Relaxed surfaces of MoAs2Fe42Si13 (I4mm)

Miller indices refer to the conventional cell with roughly a = 4.0 Å, c = 84.7 Å. A slab's termination, or an adsorbate's site, needn't be the most stable one. Unless it was free, the lattice is the bulk crystal's, which may come from another functional.

A (001) slab (2 As, 42 Fe, 1 Mo and 13 Si atoms, net moment 96.7 μB), relaxed in r2SCAN with the first 52 atoms held:
58
Lattice="3.864 0 0 0 3.864 0 0 0 56.8774" pbc="T T F"
As 1.932 1.932 5.948
Fe 0 0 6.134
Fe 1.932 0 7.574
Fe 0 1.932 7.574
Si 0 0 9.08
Fe 1.932 1.932 9.099
Fe 1.932 0 10.558
Fe 0 1.932 10.558
Fe 0 0 12.048
Si 1.932 1.932 12.038
Fe 1.932 0 13.559
Fe 0 1.932 13.559
Si 0 0 15.067
Fe 1.932 1.932 15.066
Fe 1.932 0 16.567
Fe 0 1.932 16.567
Fe 0 0 18.07
Si 1.932 1.932 18.07
Fe 1.932 0 19.573
Fe 0 1.932 19.573
Si 0 0 21.074
Fe 1.932 1.932 21.074
Fe 1.932 0 22.576
Fe 0 1.932 22.576
Fe 0 0 24.08
Si 1.932 1.932 24.079
Fe 1.932 0 25.582
Fe 0 1.932 25.582
Si 0 0 27.085
Fe 1.932 1.932 27.085
Fe 1.932 0 28.588
Fe 0 1.932 28.588
Fe 0 0 30.091
Si 1.932 1.932 30.091
Fe 1.932 0 31.593
Fe 0 1.932 31.593
Si 0 0 33.096
Fe 1.932 1.932 33.096
Fe 1.932 0 34.599
Fe 0 1.932 34.599
Fe 0 0 36.102
Si 1.932 1.932 36.102
Fe 1.932 0 37.604
Fe 0 1.932 37.604
Si 0 0 39.105
Fe 1.932 1.932 39.106
Fe 1.932 0 40.612
Fe 0 1.932 40.612
Fe 0 0 42.12
Si 1.932 1.932 42.125
Fe 1.932 0 43.609
Fe 0 1.932 43.609
Si 0 0 45.095
Fe 1.932 1.932 45.08
Fe 1.932 0 46.635
Fe 0 1.932 46.635
Mo 0 0 48.268
As 1.932 1.932 48.41

A (001) slab with H added as an adsorbate (4 As, 84 Fe, 1 H, 2 Mo and 26 Si atoms, net moment 191.8 μB), relaxed in r2SCAN with the first 104 atoms held:
117
Lattice="3.864 3.864 0 -3.864 3.864 0 0 0 56.8774" pbc="T T F"
As -1.932 1.932 5.948
As 1.932 1.932 5.948
Fe 0 0 6.134
Fe 0 3.864 6.134
Fe 0 1.932 7.574
Fe -1.932 3.864 7.574
Fe 1.932 3.864 7.574
Fe 0 5.796 7.574
Si 0 0 9.08
Fe -1.932 1.932 9.099
Fe 1.932 1.932 9.099
Si 0 3.864 9.08
Fe 0 1.932 10.558
Fe -1.932 3.864 10.558
Fe 1.932 3.864 10.558
Fe 0 5.796 10.558
Fe 0 0 12.048
Si -1.932 1.932 12.038
Si 1.932 1.932 12.038
Fe 0 3.864 12.048
Fe 0 1.932 13.559
Fe -1.932 3.864 13.559
Fe 1.932 3.864 13.559
Fe 0 5.796 13.559
Si 0 0 15.067
Fe -1.932 1.932 15.066
Fe 1.932 1.932 15.066
Si 0 3.864 15.067
Fe 0 1.932 16.567
Fe -1.932 3.864 16.567
Fe 1.932 3.864 16.567
Fe 0 5.796 16.567
Fe 0 0 18.07
Si -1.932 1.932 18.07
Si 1.932 1.932 18.07
Fe 0 3.864 18.07
Fe 0 1.932 19.573
Fe -1.932 3.864 19.573
Fe 1.932 3.864 19.573
Fe 0 5.796 19.573
Si 0 0 21.074
Fe -1.932 1.932 21.074
Fe 1.932 1.932 21.074
Si 0 3.864 21.074
Fe 0 1.932 22.576
Fe -1.932 3.864 22.576
Fe 1.932 3.864 22.576
Fe 0 5.796 22.576
Fe 0 0 24.08
Si -1.932 1.932 24.079
Si 1.932 1.932 24.079
Fe 0 3.864 24.08
Fe 0 1.932 25.582
Fe -1.932 3.864 25.582
Fe 1.932 3.864 25.582
Fe 0 5.796 25.582
Si 0 0 27.085
Fe -1.932 1.932 27.085
Fe 1.932 1.932 27.085
Si 0 3.864 27.085
Fe 0 1.932 28.588
Fe -1.932 3.864 28.588
Fe 1.932 3.864 28.588
Fe 0 5.796 28.588
Fe 0 0 30.091
Si -1.932 1.932 30.091
Si 1.932 1.932 30.091
Fe 0 3.864 30.091
Fe 0 1.932 31.593
Fe -1.932 3.864 31.593
Fe 1.932 3.864 31.593
Fe 0 5.796 31.593
Si 0 0 33.096
Fe -1.932 1.932 33.096
Fe 1.932 1.932 33.096
Si 0 3.864 33.096
Fe 0 1.932 34.599
Fe -1.932 3.864 34.599
Fe 1.932 3.864 34.599
Fe 0 5.796 34.599
Fe 0 0 36.102
Si -1.932 1.932 36.102
Si 1.932 1.932 36.102
Fe 0 3.864 36.102
Fe 0 1.932 37.604
Fe -1.932 3.864 37.604
Fe 1.932 3.864 37.604
Fe 0 5.796 37.604
Si 0 0 39.105
Fe -1.932 1.932 39.106
Fe 1.932 1.932 39.106
Si 0 3.864 39.105
Fe 0 1.932 40.612
Fe -1.932 3.864 40.612
Fe 1.932 3.864 40.612
Fe 0 5.796 40.612
Fe 0 0 42.12
Si -1.932 1.932 42.125
Si 1.932 1.932 42.125
Fe 0 3.864 42.12
Fe 0 1.932 43.609
Fe -1.932 3.864 43.609
Fe 1.932 3.864 43.609
Fe 0 5.796 43.609
Si 0 0 45.098
Fe -1.932 1.932 45.073
Fe 1.932 1.932 45.073
Si 0 3.864 45.085
Fe 0 1.934 46.643
Fe -1.93 3.864 46.643
Fe 1.931 3.864 46.642
Fe 0 5.795 46.642
Mo 0.001 3.865 48.239
Mo 0.002 0.002 48.309
As -1.931 1.933 48.432
As 1.932 1.932 48.433
H 0.004 0.004 50.023

A (001) slab with S added as an adsorbate (4 As, 84 Fe, 2 Mo, 1 S and 26 Si atoms, net moment 191 μB), relaxed in r2SCAN with the first 104 atoms held:
117
Lattice="3.864 3.864 0 -3.864 3.864 0 0 0 56.8774" pbc="T T F"
As -1.932 1.932 5.948
As 1.932 1.932 5.948
Fe 0 0 6.134
Fe 0 3.864 6.134
Fe 0 1.932 7.574
Fe -1.932 3.864 7.574
Fe 1.932 3.864 7.574
Fe 0 5.796 7.574
Si 0 0 9.08
Fe -1.932 1.932 9.099
Fe 1.932 1.932 9.099
Si 0 3.864 9.08
Fe 0 1.932 10.558
Fe -1.932 3.864 10.558
Fe 1.932 3.864 10.558
Fe 0 5.796 10.558
Fe 0 0 12.048
Si -1.932 1.932 12.038
Si 1.932 1.932 12.038
Fe 0 3.864 12.048
Fe 0 1.932 13.559
Fe -1.932 3.864 13.559
Fe 1.932 3.864 13.559
Fe 0 5.796 13.559
Si 0 0 15.067
Fe -1.932 1.932 15.066
Fe 1.932 1.932 15.066
Si 0 3.864 15.067
Fe 0 1.932 16.567
Fe -1.932 3.864 16.567
Fe 1.932 3.864 16.567
Fe 0 5.796 16.567
Fe 0 0 18.07
Si -1.932 1.932 18.07
Si 1.932 1.932 18.07
Fe 0 3.864 18.07
Fe 0 1.932 19.573
Fe -1.932 3.864 19.573
Fe 1.932 3.864 19.573
Fe 0 5.796 19.573
Si 0 0 21.074
Fe -1.932 1.932 21.074
Fe 1.932 1.932 21.074
Si 0 3.864 21.074
Fe 0 1.932 22.576
Fe -1.932 3.864 22.576
Fe 1.932 3.864 22.576
Fe 0 5.796 22.576
Fe 0 0 24.08
Si -1.932 1.932 24.079
Si 1.932 1.932 24.079
Fe 0 3.864 24.08
Fe 0 1.932 25.582
Fe -1.932 3.864 25.582
Fe 1.932 3.864 25.582
Fe 0 5.796 25.582
Si 0 0 27.085
Fe -1.932 1.932 27.085
Fe 1.932 1.932 27.085
Si 0 3.864 27.085
Fe 0 1.932 28.588
Fe -1.932 3.864 28.588
Fe 1.932 3.864 28.588
Fe 0 5.796 28.588
Fe 0 0 30.091
Si -1.932 1.932 30.091
Si 1.932 1.932 30.091
Fe 0 3.864 30.091
Fe 0 1.932 31.593
Fe -1.932 3.864 31.593
Fe 1.932 3.864 31.593
Fe 0 5.796 31.593
Si 0 0 33.096
Fe -1.932 1.932 33.096
Fe 1.932 1.932 33.096
Si 0 3.864 33.096
Fe 0 1.932 34.599
Fe -1.932 3.864 34.599
Fe 1.932 3.864 34.599
Fe 0 5.796 34.599
Fe 0 0 36.102
Si -1.932 1.932 36.102
Si 1.932 1.932 36.102
Fe 0 3.864 36.102
Fe 0 1.932 37.604
Fe -1.932 3.864 37.604
Fe 1.932 3.864 37.604
Fe 0 5.796 37.604
Si 0 0 39.105
Fe -1.932 1.932 39.106
Fe 1.932 1.932 39.106
Si 0 3.864 39.105
Fe 0 1.932 40.612
Fe -1.932 3.864 40.612
Fe 1.932 3.864 40.612
Fe 0 5.796 40.612
Fe 0 0 42.12
Si -1.932 1.932 42.125
Si 1.932 1.932 42.125
Fe 0 3.864 42.12
Fe 0 1.932 43.609
Fe -1.932 3.864 43.609
Fe 1.932 3.864 43.609
Fe 0 5.796 43.609
Fe -1.93 1.934 45.089
Fe 1.932 1.932 45.089
Si 0.001 3.865 45.108
Si 3.862 3.862 45.089
Fe 0 1.918 46.632
Fe -1.945 3.864 46.632
Fe 1.943 3.862 46.627
Fe -0.002 5.807 46.627
Mo 0.003 3.867 48.239
As -1.931 1.933 48.268
As 1.926 1.926 48.268
Mo 3.856 3.856 48.406
S 3.851 3.851 50.578
